Relaxed structures: P42/mnm MgF2(110) on P63/m Si3N4(11-20)

2 cells of MgF2(110) on 1 of Si3N4(11-20), with [001] along [0001]; the film is strained by +1.4% and −4.1% in the plane and +1.3% along its normal. The learned potential PET-MAD placed the film on the substrate, for up to three pairs of terminations. DFT then relaxed up to 6 Å on each side of the interface, with the rest of the substrate held and the rest of the film rigid, and the same atoms of each slab alone.

The interface (48 F, 24 Mg, 40 N and 30 Si atoms), relaxed in r2SCAN+rVV10:
142
Lattice="2.9027 0 0 0 13.1585 0 0 0 53.76" pbc="T T F"
N 2.175 8.691 7.115
Si 0.724 8.297 7.694
N 0.724 6.361 7.979
N 0.724 2.195 8.418
Si 2.176 5.62 8.395
Si 2.176 2.518 9.091
N 2.175 4.357 9.454
N 0.725 8.643 9.537
Si 0.727 10.052 10.39
N 2.178 10.934 10.59
N 2.176 2.006 10.847
Si 0.727 7.56 10.832
N 2.179 6.654 10.958
Si 2.177 4.881 11.059
Si 0.725 1.583 11.643
N 0.725 4.542 11.904
Si 2.176 12.086 11.937
N 0.724 12.981 11.869
N 0.727 8.869 12.122
Si 2.178 9.284 13.082
N 0.726 2.193 13.276
N 2.177 10.965 13.276
Si 0.726 3.907 13.491
N 2.177 4.407 14.298
N 2.177 8.551 14.646
N 2.177 0.201 14.682
Si 0.726 1.149 14.653
Si 2.177 11.636 14.868
Si 0.726 8.101 15.482
Si 2.177 5.43 15.697
N 0.726 6.378 15.669
N 0.726 11.187 15.704
N 0.726 2.172 16.052
Si 2.177 2.672 16.859
N 2.177 4.386 17.075
N 0.726 8.772 17.075
Si 0.726 10.487 17.29
N 2.177 10.986 18.097
N 2.177 1.972 18.445
N 2.177 6.78 18.481
Si 0.726 7.729 18.452
Si 2.177 5.057 18.667
Si 0.726 1.522 19.281
N 0.726 4.608 19.503
Si 2.177 12.009 19.496
N 0.726 12.958 19.467
N 0.726 8.752 19.851
Si 2.177 9.251 20.658
N 0.725 2.171 20.861
N 2.177 10.965 20.858
Si 0.725 3.857 21.066
N 2.177 4.259 22.018
N 2.177 0.16 22.239
Si 0.725 1.043 22.197
N 2.177 8.658 22.256
Si 2.176 11.563 22.515
N 0.725 6.513 23.103
Si 0.725 8.304 23.122
Si 2.176 5.636 23.301
N 0.725 11.182 23.329
N 0.725 2.2 23.527
Si 2.176 3.078 23.711
N 2.176 4.484 24.553
N 0.725 8.844 24.715
Si 0.724 10.655 25.103
N 2.175 11.015 25.823
N 2.175 6.749 25.88
Si 0.724 7.634 25.865
Si 2.175 4.993 26.267
N 0.724 4.634 26.964
F 0.723 8.312 27.44
F 0.72 1.665 27.563
F 2.171 12.719 28.686
Mg 2.172 1.605 28.769
F 2.171 10.136 28.785
Mg 0.72 11.494 28.757
F 2.174 6.278 28.903
Mg 0.722 4.807 29.001
Mg 2.173 8.203 28.977
F 2.173 3.563 29.231
F 0.721 1.459 30.171
F 0.722 8.259 30.193
F 0.721 11.489 30.788
F 0.721 5.072 30.924
Mg 0.721 1.644 32.125
F 2.172 2.972 32.143
F 2.172 9.557 32.148
Mg 2.172 11.544 32.142
F 2.172 0.331 32.202
Mg 2.172 4.948 32.197
F 2.172 6.957 32.184
Mg 0.721 8.25 32.211
F 0.721 4.955 33.486
F 0.721 11.534 33.486
F 0.721 1.661 34.153
F 0.721 8.24 34.153
Mg 2.172 1.664 35.462
F 2.172 3.639 35.459
Mg 0.721 4.953 35.462
F 2.172 6.268 35.465
Mg 2.172 8.243 35.462
F 2.172 10.218 35.459
Mg 0.721 11.533 35.462
F 2.172 12.847 35.465
F 0.721 1.665 36.772
F 0.721 8.245 36.772
F 0.721 4.951 37.439
F 0.721 11.53 37.439
F 2.172 0.349 38.745
Mg 0.721 1.664 38.748
Mg 2.172 4.953 38.748
F 2.172 6.929 38.745
Mg 0.721 8.243 38.748
Mg 2.172 11.532 38.748
F 2.172 2.978 38.751
F 2.172 9.557 38.751
F 0.721 4.955 40.058
F 0.721 11.534 40.058
F 0.721 1.661 40.724
F 0.721 8.24 40.724
Mg 2.172 1.664 42.004
F 2.17 3.636 42.042
F 2.17 6.27 42.049
Mg 2.172 8.243 42.004
F 2.17 10.215 42.042
F 2.17 12.849 42.049
Mg 0.719 4.953 42.086
Mg 0.719 11.532 42.086
F 0.721 1.668 43.325
F 0.721 8.247 43.325
F 0.722 4.948 44.074
F 0.722 11.528 44.074
Mg 0.719 1.663 45.234
Mg 0.719 8.242 45.234
F 2.17 0.409 45.45
F 2.17 6.988 45.45
F 2.17 2.916 45.461
Mg 2.173 4.952 45.494
F 2.17 9.495 45.461
Mg 2.173 11.531 45.494
F 0.722 4.957 46.684
F 0.722 11.536 46.684

The strained slab of P42/mnm MgF2(110) alone (48 F and 24 Mg atoms), relaxed in r2SCAN+rVV10:
72
Lattice="2.9027 0 0 0 13.1585 0 0 0 33.6" pbc="T T F"
F 0.72 1.676 7.224
F 0.72 8.255 7.224
Mg 2.171 1.673 8.4
Mg 2.171 8.252 8.4
F 2.171 3.71 8.461
F 2.171 6.214 8.453
F 2.171 10.289 8.461
F 2.171 12.794 8.454
Mg 0.72 4.962 8.661
Mg 0.719 11.542 8.661
F 0.72 1.671 9.833
F 0.72 8.25 9.833
F 0.72 4.964 10.578
F 0.72 11.543 10.578
Mg 0.72 1.673 11.815
Mg 0.72 8.252 11.815
F 2.171 0.356 11.858
F 2.171 2.991 11.857
Mg 2.171 4.963 11.897
F 2.171 6.935 11.858
F 2.171 9.57 11.857
Mg 2.171 11.542 11.897
F 0.72 4.964 13.18
F 0.72 11.543 13.18
F 0.72 1.67 13.847
F 0.72 8.25 13.847
Mg 2.171 1.673 15.156
F 2.171 3.648 15.153
Mg 0.72 4.962 15.156
F 2.171 6.277 15.159
Mg 2.171 8.252 15.156
F 2.171 10.227 15.153
Mg 0.72 11.542 15.156
F 2.171 12.856 15.159
F 0.72 1.675 16.466
F 0.72 8.254 16.466
F 0.72 4.96 17.133
F 0.72 11.539 17.133
F 2.171 0.358 18.439
Mg 0.72 1.673 18.442
F 2.171 2.987 18.445
Mg 2.171 4.962 18.442
F 2.171 6.938 18.439
Mg 0.72 8.252 18.442
F 2.171 9.566 18.445
Mg 2.171 11.542 18.442
F 0.72 4.964 19.752
F 0.72 11.543 19.752
F 0.72 1.67 20.418
F 0.72 8.25 20.418
Mg 2.171 1.673 21.698
F 2.169 3.645 21.736
F 2.169 6.279 21.743
Mg 2.171 8.252 21.698
F 2.169 10.224 21.736
F 2.169 12.858 21.743
Mg 0.718 4.962 21.78
Mg 0.718 11.541 21.78
F 0.72 1.677 23.018
F 0.72 8.256 23.018
F 0.722 4.957 23.767
F 0.722 11.537 23.767
Mg 0.719 1.672 24.928
Mg 0.719 8.252 24.928
F 2.169 0.418 25.143
F 2.169 6.997 25.143
F 2.17 2.925 25.155
Mg 2.173 4.961 25.188
F 2.17 9.504 25.155
Mg 2.173 11.54 25.188
F 0.722 4.966 26.378
F 0.722 11.545 26.378

The interface (48 F, 24 Mg, 40 N and 30 Si atoms), relaxed in r2SCAN+rVV10:
142
Lattice="2.9027 0 0 0 13.1585 0 0 0 53.76" pbc="T T F"
N 2.174 0.31 6.64
Si 0.723 1.399 6.632
Si 2.177 12.026 7.458
N 0.725 11.304 7.844
N 0.723 2.19 8.138
Si 2.175 2.754 8.974
N 2.178 4.4 9.192
N 0.726 8.762 9.152
Si 0.726 10.371 9.466
N 2.176 11.067 10.143
N 2.176 1.888 10.503
Si 0.725 7.73 10.501
N 2.176 6.799 10.614
Si 2.176 5.08 10.741
Si 0.725 1.514 11.359
N 0.725 4.628 11.611
Si 2.177 12.023 11.603
N 0.725 12.953 11.584
N 0.725 8.768 11.947
Si 2.177 9.241 12.738
N 0.726 2.193 12.955
N 2.177 10.965 12.955
Si 0.726 3.907 13.17
N 2.177 4.407 13.977
Si 0.726 1.149 14.332
N 2.177 8.551 14.325
N 2.177 0.201 14.361
Si 2.177 11.636 14.547
Si 0.726 8.101 15.161
N 0.726 6.378 15.347
Si 2.177 5.43 15.376
N 0.726 11.187 15.383
N 0.726 2.172 15.731
Si 2.177 2.672 16.538
N 2.177 4.386 16.753
N 0.726 8.772 16.753
Si 0.726 10.487 16.968
N 2.177 10.986 17.775
N 2.177 1.972 18.123
Si 0.726 7.729 18.13
N 2.177 6.78 18.159
Si 2.177 5.057 18.346
Si 0.726 1.522 18.959
N 0.726 12.958 19.146
N 0.726 4.608 19.181
Si 2.177 12.009 19.174
N 0.726 8.752 19.529
Si 2.177 9.251 20.337
N 0.726 2.189 20.556
N 2.177 10.971 20.559
Si 0.726 3.909 20.759
N 2.177 4.382 21.561
Si 0.726 1.152 21.931
N 2.177 8.542 21.91
N 2.177 0.214 21.961
Si 2.177 11.647 22.152
Si 0.726 8.07 22.754
N 0.726 6.356 22.872
Si 2.177 5.435 22.963
N 0.726 11.239 23.008
N 0.726 2.139 23.386
Si 2.177 2.785 24.097
N 0.726 8.724 24.333
N 2.177 4.444 24.367
Si 0.726 10.395 24.534
N 2.177 10.923 25.368
N 2.178 2.061 25.771
Si 0.726 1.432 26.326
N 0.726 12.946 26.632
Si 2.177 11.915 26.734
F 0.726 2.051 28.036
F 0.726 8.8 28.208
F 2.178 6.565 29.235
F 2.178 4.032 29.268
F 2.178 0.092 29.444
Mg 2.178 8.639 29.362
Mg 2.178 2.035 29.461
Mg 0.726 5.362 29.484
Mg 0.726 11.808 29.489
F 2.178 10.582 29.847
F 0.726 2.15 30.724
F 0.726 8.415 30.773
F 0.727 5.339 31.419
F 0.726 12.086 31.472
F 2.178 3.411 32.73
Mg 0.727 8.654 32.717
F 2.178 9.975 32.725
F 2.178 0.81 32.75
Mg 0.726 2.094 32.764
Mg 2.178 5.391 32.773
F 2.178 7.331 32.808
Mg 2.178 11.958 32.75
F 0.727 5.382 34.069
F 0.727 11.961 34.069
F 0.727 2.088 34.736
F 0.727 8.667 34.736
F 2.178 0.115 36.049
Mg 2.178 2.09 36.046
F 2.178 4.066 36.043
Mg 0.727 5.38 36.046
F 2.178 6.694 36.049
Mg 2.178 8.67 36.046
F 2.178 10.645 36.043
Mg 0.727 11.959 36.046
F 0.727 2.092 37.355
F 0.727 8.671 37.355
F 0.727 5.378 38.022
F 0.727 11.957 38.022
F 2.178 0.776 39.328
Mg 0.727 2.09 39.331
F 2.178 3.405 39.334
Mg 2.178 5.38 39.331
F 2.178 7.355 39.328
Mg 0.727 8.67 39.331
F 2.178 9.984 39.334
Mg 2.178 11.959 39.331
F 0.727 5.382 40.641
F 0.727 11.961 40.641
F 0.727 2.088 41.308
F 0.727 8.667 41.308
F 2.176 0.117 42.633
Mg 2.178 2.091 42.587
F 2.176 4.063 42.625
F 2.176 6.696 42.633
Mg 2.178 8.67 42.587
F 2.176 10.642 42.625
Mg 0.725 5.379 42.669
Mg 0.725 11.958 42.669
F 0.726 2.094 43.908
F 0.726 8.674 43.908
F 0.728 5.375 44.657
F 0.728 11.954 44.657
Mg 0.725 2.09 45.818
Mg 0.725 8.669 45.818
F 2.176 0.835 46.033
F 2.176 3.343 46.044
F 2.176 7.415 46.033
F 2.176 9.922 46.044
Mg 2.179 5.378 46.077
Mg 2.179 11.957 46.077
F 0.728 5.383 47.268
F 0.728 11.963 47.268
